Relaxed point defects in Ta6V7 (R-3m)

Each is one defect in a periodic cell, named by the atoms that it adds and removes. Nearby atoms may have rearranged, and its site needn't be the most stable one. Unless it was free, the lattice is the bulk crystal's, which may come from another functional.

One interstitial N atom (NTa30V35), relaxed in r2SCAN with the lattice free:
66
Lattice="-0.0807 2.9336 -9.377 0.1065 -11.6004 9.4184 -12.7059 1.5712 -18.8299" pbc="T T T"
Ta -10.171 2.978 -22.191
V -11.445 0.799 -20.882
Ta -12.656 -1.333 -19.248
V -12.672 1.532 -18.794
Ta -10.167 0.1 -18.265
Ta -12.6 -4.254 -18.18
V -10.148 -4.255 -16.654
V -11.405 -2.05 -16.659
V -8.895 -2.065 -16.683
V -7.669 0.086 -16.704
V -6.409 2.277 -16.717
V -11.403 -6.407 -16.631
Ta -10.174 0.104 -15.369
Ta -10.168 -5.701 -14.079
Ta -10.17 -2.809 -14.065
Ta -7.649 -1.358 -14.11
Ta -7.658 1.536 -14.096
Ta -7.602 -4.263 -12.797
Ta -5.129 0.087 -12.826
V -12.541 -8.666 -11.458
V -8.817 -6.443 -11.471
V -10.108 -4.249 -11.479
V -8.858 -2.118 -11.491
V -6.321 -2.102 -11.502
V -7.596 0.069 -11.505
V -3.827 2.225 -11.514
V -11.266 -6.453 -11.446
Ta -10.051 -8.628 -9.865
Ta -7.574 -4.273 -9.911
Ta -5.08 0.057 -9.935
V -10.051 -5.724 -9.372
V -7.584 -1.392 -9.413
V -2.57 -1.392 -9.344
Ta -7.564 -7.17 -8.88
Ta -5.076 -2.83 -8.924
Ta -2.575 1.479 -8.897
V -3.821 -5.006 -7.354
V -8.82 -9.339 -7.276
V -5.071 -7.18 -7.3
V -6.338 -5.003 -7.319
V -2.562 -2.832 -7.339
V -1.298 -0.653 -7.253
V -3.837 -0.65 -7.321
V -0.059 1.469 -7.233
Ta -7.577 -7.172 -5.978
Ta -5.119 -2.811 -6.03
Ta -2.66 -4.221 -4.95
Ta -5.042 -8.606 -4.716
Ta -5.072 -5.719 -4.714
Ta -2.574 -1.372 -4.697
Ta -0.05 0.04 -4.67
Ta -2.446 -7.153 -3.349
N -1.777 -4.74 -3.262
Ta -0.031 -2.965 -3.326
V -6.25 -9.366 -2.104
V -4.966 -7.166 -2.115
V -3.704 -5.027 -2.118
V -2.494 -2.925 -2.105
V -1.276 -0.773 -2.086
V -1.019 -5.186 -1.685
Ta -2.464 -7.254 -0.465
V -4.986 -8.658 -0.026
V -1.229 -7.955 2.111
Ta -2.5 -10.107 3.424
Ta 0.032 -5.76 3.463
Ta 0 -8.662 4.826
